Relaxed structures from a DFT study of MoP4 (C2/c)

They can include metastable forms and reference structures, such as a clean host or a free molecule. Learned potentials proposed many of the starting structures, and made any amorphous part.

A crystal (MoP4), relaxed in rev-vdW-DF2:
{"group": "C2/c", "cell": {"a": 5.342, "b": 11.194, "c": 5.844, "beta": 110.64}, "sites": [["Mo", "4e", 0, 0.0587, 0.75], ["P", "8f", 0.221, 0.4058, 0.8173], ["P", "8f", 0.2224, 0.2785, 0.3103]]}
